Relaxed structures from a DFT study of an O vacancy near the interface of amorphous HfO2 on amorphous InGaZnO4

They can include metastable forms and reference structures, such as a clean host or a free molecule. Learned potentials proposed many of the starting structures, and made any amorphous part.

A reaction's end (Ga20H2Hf40In20O159Zn20, charge +2), relaxed in r2SCAN:
261
Lattice="11 0 0 0 11 0 0 0 26.3517" pbc="T T T"
O 7.926 1.093 0.036
O 6.057 8.418 0.076
In 1.701 9.338 0.265
O 5.177 0.118 0.489
O 4.318 5.775 0.455
Ga 0.803 4.329 0.735
O 3.426 8.302 0.684
O 10.338 5.599 0.885
In 9.607 2.099 0.963
Zn 5.226 2.052 1.057
O 0.188 7.976 1.12
O 7.62 9.81 1.509
Zn 6.957 7.492 1.577
O 7.158 5.422 1.664
In 4.838 9.592 1.847
In 9.678 9.563 1.889
O 0.723 10.312 1.864
In 1.88 1.048 1.958
O 0.675 2.813 1.976
O 1.806 5.355 1.99
Zn 7.268 0.619 2.075
O 3.638 2.168 2.237
Ga 8.96 5.514 2.252
In 3.606 6.63 2.278
O 8.763 7.47 2.292
O 6.629 2.427 2.387
Ga 0.624 6.772 2.469
O 9.259 0.813 2.663
O 9.203 3.663 2.665
O 5.359 7.765 2.779
Zn 2.944 3.795 2.921
Zn 6.193 4.223 2.93
O 3.188 10.446 2.858
O 1.955 7.833 3.127
O 5.84 10.871 3.403
O 4.497 4.902 3.46
O 10.432 5.943 3.64
Ga 1.586 9.62 3.6
Zn 4.22 0.937 3.75
In 0.085 3.861 3.809
Zn 8.131 2.469 3.895
O 10.339 9.292 3.942
O 1.212 0.632 4.112
O 7.652 6 4.512
In 9.118 7.611 4.53
In 10.182 0.385 4.622
O 1.978 4.025 4.593
In 5.785 7.221 4.764
O 3.661 6.842 4.927
Ga 6.83 10.403 4.854
O 6.736 3.304 5.034
O 7.296 8.677 4.985
O 8.155 0.712 5.231
O 10.181 2.648 5.207
O 3.72 1.749 5.41
O 2.046 9.439 5.449
In 3.641 4.829 5.563
Ga 7.251 4.838 5.891
In 2.01 0.634 6.11
Zn 5.404 2.186 6.087
Ga 2.99 8.019 6.129
O 5.964 0.105 6.337
O 5.627 5.637 6.315
O 9.912 7.532 6.482
O 10.951 10.756 6.511
O 4.755 8.477 6.703
Zn 0.385 8.81 6.782
Ga 10.624 3.07 6.954
Ga 7.724 0.998 7.095
O 0.068 4.782 7.435
O 8.328 4.91 7.388
O 1.824 7.44 7.412
Ga 4.87 10.147 7.475
O 0.988 1.938 7.621
O 3.28 4.502 7.584
Ga 9.756 6.112 7.59
O 6.45 2.269 7.707
Zn 5.543 6.978 7.737
O 3.135 10.726 7.713
O 9.181 2.183 7.771
Zn 1.738 5.617 8.095
O 8.447 10.615 8.077
In 10.39 0.41 8.453
O 7.195 7.27 8.684
O 0.59 9.553 8.84
In 7.79 3.483 8.917
O 5.737 10.407 9.054
Zn 2.021 2.278 9.173
In 7.558 9.191 9.249
Ga 4.193 4.532 9.27
O 4.51 6.439 9.267
O 10.252 6.686 9.333
Ga 2.374 9.997 9.26
Zn 5.495 1.391 9.438
O 3.931 2.673 9.555
O 6.092 4.476 10.035
O 3.639 8.9 10.004
O 2.403 5.388 10.12
Ga 10.894 8.344 10.066
O 2.163 0.469 10.293
O 7.169 1.967 10.264
O 10.088 0.954 10.423
In 6.332 6.594 10.549
Ga 3.153 7.137 10.542
O 9.013 3.978 10.582
O 9.271 9.05 10.598
Ga 9.634 5.697 10.777
O 1.34 2.75 10.964
O 1.388 7.895 11.065
O 6.495 8.769 11.098
Ga 4.922 9.838 11.092
In 8.288 0.639 11.33
O 5.078 0.663 11.324
Zn 0.651 0.618 11.553
In 3.403 1.829 11.57
Ga 1.714 4.405 11.64
O 8.182 6.428 11.626
Zn 6.762 3.342 11.692
O 10.998 5.204 11.911
O 4.556 6.742 11.89
O 3.505 3.904 12.154
In 9.859 3.215 12.413
In 8.564 8.438 12.529
O 0.304 9.956 12.558
O 4.229 9.398 12.778
O 7.916 2.157 12.875
Ga 4.481 5.215 12.877
Ga 1.057 8.323 12.942
O 8.088 10.5 13.011
O 10.767 1.557 13.204
O 6.212 4.52 13.18
O 2.649 1.018 13.328
O 2.023 6.69 13.429
O 10.39 7.481 13.351
Zn 5.52 8.234 13.463
O 1.183 3.919 13.597
Zn 7.788 5.796 13.695
O 7.22 7.618 13.854
Zn 10.227 10.708 13.899
O 9.378 4.585 13.984
Hf 0.231 5.725 14.098
Zn 3.275 10.321 14.12
Hf 1.422 2.116 14.445
Hf 7.413 0.958 14.588
O 4.272 5.497 14.716
O 1.857 8.843 14.734
O 5.641 2.241 15.056
Hf 3.012 7.126 15.236
O 4.745 8.2 15.343
Hf 5.688 4.217 15.365
O 8.947 10.851 15.368
O 0.666 0.314 15.495
O 8.413 2.339 15.695
O 7.342 5.244 15.745
O 6.081 10.816 15.707
O 1.675 5.661 15.809
O 2.874 2.589 15.852
O 0.061 2.787 15.919
O 10.216 5.984 15.904
O 3.327 10.726 16.035
Hf 9.262 4.204 16.161
Hf 9.989 1.114 16.535
Hf 4.524 1.23 16.496
Hf 5.921 9.018 16.745
Hf 1.325 9.745 16.658
O 7.588 7.955 16.837
O 2.458 7.855 17.134
O 10.855 8.238 17.089
O 5.402 4.305 17.322
Hf 0.615 6.381 17.408
Hf 1.793 3.332 17.479
O 10.912 4.313 17.668
Hf 6.912 6.077 17.83
O 10.504 10.57 17.778
O 8.37 4.544 17.935
O 5.208 7.37 17.924
O 5.884 1.456 18.014
Hf 9.083 8.71 18.092
O 9.331 1.903 18.281
O 3.508 2.275 18.269
O 2.282 10.237 18.333
O 2.13 5.133 18.549
O 5.104 9.909 18.466
O 7.926 10.306 18.478
O 1.059 1.947 18.644
Hf 3.522 8.534 18.885
Hf 5.294 3.181 19.094
O 8.151 7.119 19.122
Hf 9.837 3.676 19.284
O 10.634 6.2 19.296
H 6.201 5.125 19.417
Hf 9.736 0.344 19.62
Hf 6.342 0.217 19.699
Hf 2.594 0.833 19.67
O 1.785 7.763 19.743
O 10.006 8.991 19.924
O 6.907 2.518 20.147
Hf 1.367 5.754 20.346
O 4.607 1.29 20.373
H 5.403 7.603 20.359
O 8.688 4.731 20.521
O 0.606 0.142 20.594
O 4.457 7.503 20.568
O 3.089 9.902 20.59
O 9.789 2.107 20.717
O 0.422 4.023 20.705
O 8.12 0.129 20.845
O 4.409 3.963 20.784
Hf 9.249 6.652 20.876
Hf 0.816 9.107 21.029
O 2.327 2.055 21.341
O 5.985 9.885 21.393
Hf 7.507 3.592 21.733
O 0.135 7.049 21.736
O 7.908 7.817 21.816
Hf 0.42 2.224 21.869
Hf 4.513 5.658 21.988
O 2.474 5.961 22.006
O 6.484 5.291 22.192
Hf 4.155 2.299 22.323
Hf 4.178 9.33 22.307
Hf 7.934 9.765 22.349
O 10.083 9.556 22.533
O 2.096 8.713 22.593
O 8.91 5.626 22.85
O 4.094 0.266 22.852
O 6.165 2.475 22.896
O 8.77 2.857 23.142
O 5.03 7.454 23.107
O 4.071 4.23 23.306
O 0.632 0.801 23.436
O 0.431 3.389 23.515
Hf 1.457 7.021 23.491
Hf 7.246 6.76 23.571
O 8.528 0.133 23.963
O 7.254 8.796 24.068
O 3.229 2.075 24.288
Hf 9.698 4.39 24.287
Hf 10.405 10.409 24.359
Hf 7.399 1.954 24.519
O 3.933 9.326 24.532
O 6.128 0.337 24.588
O 0.043 6.026 24.595
O 2.922 6.371 24.67
Hf 4.13 0.284 24.947
O 5.834 5.866 24.854
O 0.608 8.62 24.877
Hf 1.195 2.044 25.009
Hf 3.95 4.38 25.317
O 8.426 6.429 25.262
O 8.149 3.67 25.424
Hf 4.539 7.465 25.353
O 5.479 3.13 25.825
Hf 7.28 10.035 25.785
O 10.803 0.769 25.897
O 10.68 3.32 25.914
Hf 10.112 7.273 25.884
O 9.293 9.265 25.875
O 2.213 3.675 26.048
O 2.378 0.405 26.156
Zn 6.819 4.829 26.216

A reaction's end (Ga20H2Hf40In20O159Zn20, charge +2), relaxed in r2SCAN:
261
Lattice="11 0 0 0 11 0 0 0 26.3517" pbc="T T T"
O 7.865 1.032 0.054
O 5.973 8.42 0.064
In 1.653 9.338 0.225
O 4.266 5.759 0.445
O 5.158 0.1 0.468
O 3.365 8.3 0.699
Ga 0.856 4.317 0.751
O 10.313 5.56 0.831
In 9.5 2.153 0.934
Zn 5.23 2.035 1.033
O 0.161 7.966 1.095
Zn 6.966 7.531 1.549
O 7.578 9.758 1.52
O 7.154 5.436 1.671
In 4.812 9.578 1.833
In 9.663 9.579 1.869
O 0.718 10.308 1.851
In 1.871 1.047 1.958
O 0.734 2.843 2.023
O 1.796 5.375 2
Zn 7.249 0.582 2.086
O 3.651 2.157 2.224
Ga 8.963 5.509 2.242
In 3.594 6.616 2.282
O 8.772 7.463 2.286
O 6.627 2.418 2.372
Ga 0.614 6.792 2.459
O 9.243 0.813 2.634
O 9.2 3.654 2.661
Zn 6.162 4.218 2.85
O 5.347 7.752 2.767
Zn 2.93 3.769 2.93
O 3.182 10.449 2.858
O 1.939 7.835 3.143
O 5.83 10.861 3.407
O 4.492 4.882 3.457
O 10.429 5.936 3.62
Ga 1.579 9.621 3.593
Zn 4.219 0.937 3.745
In 0.085 3.865 3.817
Zn 8.106 2.472 3.884
O 10.323 9.298 3.929
O 1.205 0.622 4.109
O 7.661 5.984 4.522
In 9.113 7.608 4.517
In 10.174 0.386 4.609
O 1.98 4.021 4.611
In 5.792 7.192 4.742
O 3.667 6.828 4.921
Ga 6.821 10.386 4.856
O 7.287 8.66 4.984
O 6.744 3.269 5.07
O 8.151 0.693 5.228
O 10.184 2.64 5.209
O 3.722 1.734 5.416
O 2.043 9.433 5.449
In 3.651 4.815 5.565
Ga 7.254 4.819 5.895
In 2.008 0.621 6.106
Zn 5.406 2.165 6.103
Ga 2.99 8.008 6.118
O 5.63 5.622 6.314
O 5.969 0.085 6.352
O 9.913 7.519 6.471
O 10.945 10.75 6.507
O 4.748 8.463 6.712
Zn 0.383 8.803 6.766
Ga 10.63 3.056 6.954
Ga 7.731 0.98 7.091
O 0.07 4.769 7.437
O 8.328 4.894 7.4
O 1.824 7.429 7.403
Ga 4.865 10.13 7.482
O 0.991 1.923 7.629
O 3.288 4.495 7.593
Ga 9.756 6.099 7.58
O 6.456 2.24 7.733
Zn 5.543 6.966 7.733
O 3.136 10.723 7.716
O 9.187 2.165 7.772
Zn 1.744 5.607 8.083
O 8.451 10.603 8.088
In 10.394 0.399 8.456
O 7.203 7.258 8.679
O 0.587 9.539 8.839
In 7.809 3.455 8.933
O 5.736 10.382 9.068
Zn 2.035 2.255 9.173
Ga 4.201 4.51 9.279
O 4.539 6.409 9.284
O 10.263 6.676 9.326
In 7.573 9.174 9.254
Ga 2.371 9.974 9.252
Zn 5.526 1.385 9.442
O 3.943 2.654 9.551
O 3.647 8.864 9.959
O 6.115 4.44 10.064
O 2.414 5.381 10.128
Ga 10.902 8.327 10.066
O 2.182 0.439 10.304
O 7.205 1.935 10.295
O 10.105 0.934 10.436
In 6.362 6.562 10.539
Ga 3.17 7.12 10.545
O 9.055 3.946 10.579
O 9.283 9.038 10.618
Ga 9.663 5.669 10.763
O 1.364 2.73 10.972
Ga 4.93 9.839 11.031
O 1.399 7.891 11.071
O 6.504 8.754 11.102
O 5.105 0.658 11.319
In 8.317 0.603 11.366
Zn 0.667 0.599 11.558
In 3.422 1.806 11.566
Ga 1.739 4.39 11.646
O 8.211 6.399 11.615
Zn 6.768 3.296 11.721
O 0.013 5.189 11.916
O 4.583 6.698 11.91
O 3.542 3.882 12.136
In 9.889 3.199 12.42
In 8.589 8.417 12.551
O 0.338 9.962 12.597
O 4.2 9.375 12.691
O 7.956 2.136 12.909
Ga 4.52 5.162 12.902
Ga 1.078 8.32 12.945
O 8.19 10.49 13.082
O 10.821 1.559 13.23
O 6.233 4.465 13.233
Zn 5.499 8.162 13.31
O 2.728 1.021 13.364
O 2.023 6.674 13.435
O 10.411 7.475 13.363
O 1.239 3.927 13.581
Zn 7.801 5.756 13.653
O 7.198 7.572 13.8
Zn 10.276 10.719 13.949
O 9.407 4.568 14.008
Hf 0.232 5.708 14.102
Zn 3.325 10.288 14.089
Hf 1.484 2.133 14.441
Hf 7.511 0.977 14.649
O 4.266 5.439 14.746
O 1.9 8.841 14.727
O 5.716 2.268 15.149
Hf 3.003 7.074 15.225
O 4.713 8.166 15.191
O 0.759 0.353 15.549
Hf 5.693 4.224 15.462
O 9.048 10.889 15.469
O 8.498 2.37 15.747
O 7.356 5.298 15.719
O 6.145 10.835 15.679
O 1.655 5.611 15.815
O 2.939 2.607 15.864
O 0.149 2.853 15.91
O 10.216 6.016 15.92
O 3.479 10.646 16.032
Hf 9.296 4.24 16.215
Hf 4.54 1.243 16.525
Hf 10.104 1.196 16.62
Hf 5.772 9.055 16.601
Hf 1.394 9.735 16.64
O 7.544 8.127 16.663
O 10.89 8.299 17.009
O 2.479 7.807 17.119
Hf 0.631 6.424 17.411
Hf 1.779 3.355 17.472
O 5.53 4.358 17.459
Hf 6.988 6.281 17.61
O 10.86 4.273 17.725
O 5.232 7.307 17.762
O 10.484 10.611 17.838
Hf 9.095 8.907 17.886
O 8.358 4.7 17.961
O 5.904 1.382 18.062
O 9.322 1.977 18.328
O 3.513 2.231 18.27
O 2.303 10.227 18.312
O 5.083 9.785 18.443
O 1.069 1.845 18.489
O 2.108 5.16 18.533
O 7.931 10.411 18.491
O 8.194 7.308 18.894
Hf 3.526 8.394 18.973
Hf 5.354 3.082 19.159
O 10.624 6.19 19.219
Hf 9.688 3.807 19.378
H 5.892 6.12 19.518
Hf 2.547 0.821 19.597
O 1.623 7.815 19.643
Hf 9.622 0.428 19.661
H 6.476 5.668 19.707
Hf 6.246 10.973 19.686
O 9.938 8.986 19.858
O 7.099 3.142 20.082
Hf 1.327 5.776 20.339
O 4.787 1.336 20.4
O 4.148 7.272 20.493
O 0.565 0.188 20.552
O 0.43 4.008 20.634
Hf 9.272 7.005 20.618
O 3.073 9.895 20.57
O 4.386 4.01 20.708
O 8.792 5.039 20.712
O 9.749 2.166 20.781
O 7.983 0.18 20.867
Hf 0.797 9.149 20.994
O 2.363 2.039 21.277
O 5.931 9.751 21.369
O 0.061 7.113 21.673
Hf 0.454 2.217 21.84
Hf 7.56 3.843 21.932
Hf 4.381 5.757 21.883
O 7.965 7.793 21.904
O 6.345 5.445 22.085
O 2.3 5.871 22.079
Hf 4.176 2.342 22.311
Hf 4.107 9.311 22.319
Hf 7.893 9.787 22.39
O 10.031 9.623 22.466
O 2.034 8.7 22.555
O 4.096 0.259 22.823
O 6.173 2.586 22.887
O 4.921 7.46 23.129
O 8.491 5.308 23.245
O 8.754 2.761 23.288
O 4.008 4.244 23.264
O 0.642 0.786 23.414
O 0.45 3.357 23.505
Hf 1.349 7.022 23.494
Hf 7.095 6.783 23.585
O 8.477 0.092 23.988
O 7.142 8.827 24.052
O 3.237 2.066 24.259
Hf 10.367 10.426 24.347
Hf 9.741 4.22 24.373
O 10.84 6.05 24.498
O 3.832 9.33 24.541
O 6.097 0.332 24.55
Hf 7.299 1.987 24.595
O 2.793 6.413 24.7
O 5.734 5.803 24.845
Hf 4.112 0.278 24.926
O 0.535 8.627 24.853
Hf 1.225 2.002 25.014
Hf 4.004 4.332 25.268
O 8.203 6.639 25.445
Hf 4.429 7.446 25.38
O 5.508 3.019 25.727
O 8.232 3.581 25.668
Hf 7.236 10.023 25.781
O 10.775 0.755 25.871
Hf 10.014 7.27 25.893
O 9.26 9.29 25.886
O 10.762 3.26 25.96
O 2.251 3.659 26.038
O 2.359 0.42 26.147
Zn 6.985 5.006 26.153

A reaction's end (Ga20H2Hf40In20O159Zn20, charge +2), relaxed in r2SCAN:
261
Lattice="11 0 0 0 11 0 0 0 26.3517" pbc="T T T"
O 7.891 1.042 0.035
O 5.985 8.451 0.054
In 1.643 9.366 0.227
O 5.145 0.139 0.495
O 4.294 5.795 0.463
O 3.364 8.326 0.704
Ga 0.847 4.337 0.757
O 10.31 5.59 0.827
In 9.496 2.169 0.949
Zn 5.223 2.078 1.043
O 0.145 8.001 1.091
O 7.596 9.779 1.496
Zn 6.969 7.564 1.555
O 7.155 5.466 1.666
In 4.805 9.605 1.843
In 9.666 9.606 1.882
O 0.716 10.333 1.86
In 1.873 1.069 1.982
O 0.742 2.869 2.037
O 1.798 5.406 1.99
Zn 7.242 0.598 2.067
O 3.653 2.178 2.24
Ga 8.962 5.533 2.239
In 3.596 6.639 2.306
O 8.773 7.489 2.291
O 6.648 2.442 2.354
Ga 0.609 6.815 2.447
O 9.239 0.832 2.642
O 9.203 3.678 2.663
O 5.353 7.782 2.768
Zn 2.923 3.793 2.93
Zn 6.172 4.24 2.85
O 3.179 10.466 2.876
O 1.931 7.857 3.137
O 5.838 10.884 3.403
O 4.496 4.896 3.452
O 10.431 5.959 3.615
Ga 1.572 9.639 3.605
Zn 4.222 0.953 3.756
In 0.083 3.891 3.83
Zn 8.109 2.483 3.882
O 10.332 9.318 3.937
O 1.206 0.639 4.122
O 7.666 6.002 4.52
In 9.122 7.625 4.522
In 10.176 0.406 4.623
O 1.982 4.054 4.611
In 5.802 7.217 4.747
O 3.674 6.848 4.905
Ga 6.826 10.407 4.855
O 7.298 8.682 4.978
O 6.738 3.287 5.056
O 8.153 0.714 5.231
O 10.184 2.656 5.212
O 3.72 1.748 5.425
O 2.047 9.444 5.456
In 3.659 4.833 5.564
Ga 7.257 4.831 5.889
In 2.014 0.628 6.122
Zn 5.406 2.182 6.106
Ga 2.998 8.018 6.117
O 5.968 0.099 6.348
O 5.634 5.64 6.306
O 9.919 7.529 6.475
O 10.951 10.76 6.512
O 4.758 8.471 6.708
Zn 0.394 8.81 6.773
Ga 10.63 3.062 6.961
Ga 7.733 0.992 7.097
O 0.08 4.776 7.426
O 8.336 4.895 7.39
O 1.835 7.428 7.396
Ga 4.876 10.137 7.484
O 0.993 1.932 7.635
O 3.301 4.502 7.589
Ga 9.762 6.101 7.575
O 6.457 2.253 7.729
Zn 5.55 6.971 7.737
O 3.145 10.723 7.727
O 9.19 2.171 7.779
Zn 1.752 5.609 8.087
O 8.458 10.608 8.078
In 10.4 0.402 8.463
O 7.212 7.252 8.676
O 0.605 9.541 8.831
In 7.804 3.467 8.933
O 5.749 10.391 9.065
Zn 2.023 2.263 9.189
In 7.583 9.172 9.237
Ga 4.204 4.517 9.28
O 4.542 6.42 9.281
O 10.281 6.664 9.319
Ga 2.388 9.977 9.27
Zn 5.513 1.384 9.448
O 3.938 2.659 9.56
Ga 10.914 8.321 10.045
O 3.662 8.878 10.001
O 6.114 4.448 10.063
O 2.429 5.377 10.128
O 2.166 0.444 10.312
O 7.194 1.941 10.287
O 10.105 0.93 10.442
O 9.072 3.937 10.567
In 6.364 6.574 10.55
Ga 3.187 7.117 10.558
O 9.297 9.029 10.592
Ga 9.678 5.66 10.758
O 1.354 2.739 10.983
O 1.409 7.896 11.053
O 6.538 8.757 11.088
Ga 4.963 9.825 11.065
O 5.09 0.653 11.33
In 8.307 0.607 11.354
Zn 0.659 0.569 11.578
In 3.408 1.81 11.575
O 8.223 6.385 11.604
Zn 6.76 3.295 11.719
Ga 1.749 4.396 11.654
O 0.027 5.182 11.915
O 4.595 6.703 11.907
O 3.535 3.881 12.161
In 9.9 3.186 12.406
In 8.597 8.402 12.517
O 0.302 9.934 12.602
O 4.282 9.372 12.75
O 7.932 2.124 12.903
Ga 4.53 5.171 12.895
Ga 1.078 8.297 12.924
O 8.143 10.471 13.048
O 10.78 1.527 13.232
O 6.235 4.456 13.232
O 2.661 1.004 13.342
O 2.054 6.653 13.389
O 10.418 7.456 13.353
Zn 5.553 8.209 13.476
O 1.211 3.887 13.606
Zn 7.819 5.732 13.668
O 7.247 7.55 13.799
Zn 10.208 10.689 13.94
O 9.422 4.543 14.001
Hf 0.252 5.707 14.099
Zn 3.338 10.307 14.07
Hf 1.429 2.097 14.462
Hf 7.423 0.954 14.615
O 4.292 5.444 14.743
O 1.934 8.822 14.677
O 5.649 2.241 15.132
Hf 3.062 7.099 15.19
O 4.784 8.177 15.337
O 8.926 10.85 15.439
Hf 5.689 4.194 15.458
O 0.619 0.289 15.567
O 8.414 2.341 15.743
O 7.373 5.212 15.721
O 6.034 10.81 15.654
O 1.669 5.68 15.766
O 2.889 2.583 15.872
O 0.079 2.777 15.93
O 10.219 5.991 15.91
O 3.304 10.717 15.991
Hf 9.309 4.203 16.199
Hf 4.514 1.184 16.522
Hf 9.964 1.154 16.595
O 7.648 7.883 16.621
Hf 1.437 9.715 16.575
Hf 5.987 9.051 16.775
O 10.899 8.304 17.005
O 2.519 7.804 17.098
Hf 0.646 6.404 17.388
Hf 1.781 3.299 17.504
O 5.534 4.352 17.464
Hf 7.023 6.19 17.64
O 10.923 4.294 17.665
O 5.331 7.382 17.912
Hf 9.08 8.804 17.919
O 10.211 10.623 17.903
O 5.938 1.385 18.046
O 8.423 4.674 17.969
O 7.451 9.987 18.166
O 9.359 2.037 18.345
O 3.513 2.159 18.256
O 2.165 10.216 18.328
O 4.857 9.88 18.379
O 2.16 5.12 18.457
O 1.057 1.86 18.632
O 8.221 7.209 18.947
Hf 3.495 8.336 18.915
Hf 5.343 3.05 19.16
O 10.7 6.114 19.25
Hf 9.842 3.877 19.375
H 5.83 5.995 19.495
Hf 2.596 0.769 19.62
O 1.548 7.846 19.553
Hf 6.202 10.919 19.587
Hf 9.796 0.537 19.707
H 6.439 5.617 19.75
O 9.935 8.929 19.858
O 7.045 3.113 20.119
Hf 1.544 5.856 20.303
O 3.784 6.827 20.268
O 4.759 1.279 20.371
O 8.049 0.061 20.609
O 0.625 0.165 20.599
O 0.578 4.065 20.634
Hf 9.339 6.957 20.64
O 3.119 9.797 20.557
O 4.369 3.929 20.746
O 8.832 4.998 20.705
O 9.822 2.25 20.819
Hf 0.798 9.124 20.991
O 2.406 1.993 21.306
O 5.936 9.749 21.33
O 0.129 7.133 21.677
Hf 0.536 2.341 21.866
Hf 7.582 3.841 21.916
Hf 4.361 5.701 21.9
O 8.003 7.794 21.884
O 6.349 5.438 22.07
O 2.278 5.783 22.175
Hf 4.204 2.338 22.319
Hf 7.908 9.783 22.314
Hf 4.112 9.361 22.359
O 10.044 9.647 22.431
O 2.063 8.699 22.557
O 4.132 0.28 22.849
O 6.202 2.576 22.887
O 4.894 7.478 22.999
O 8.515 5.343 23.217
O 8.774 2.79 23.301
O 4.037 4.223 23.289
O 0.638 0.842 23.419
O 0.474 3.423 23.543
Hf 7.101 6.798 23.548
Hf 1.367 7.02 23.5
O 8.465 0.109 23.917
O 7.118 8.854 23.988
O 3.228 2.066 24.272
Hf 10.363 10.46 24.316
Hf 9.733 4.26 24.389
O 10.847 6.081 24.506
O 6.096 0.365 24.581
Hf 7.312 2.011 24.595
O 3.848 9.352 24.556
O 2.818 6.423 24.723
O 5.721 5.865 24.82
O 0.538 8.664 24.847
Hf 4.116 0.31 24.962
Hf 1.221 2.012 25.034
Hf 3.991 4.372 25.292
O 8.203 6.66 25.415
Hf 4.43 7.48 25.399
O 5.501 3.066 25.74
O 8.215 3.621 25.663
Hf 7.248 10.034 25.75
O 9.248 9.311 25.831
O 10.772 0.756 25.869
Hf 10.009 7.308 25.879
O 10.749 3.271 25.976
O 2.248 3.682 26.051
Zn 6.964 5.047 26.146
O 2.357 0.441 26.169
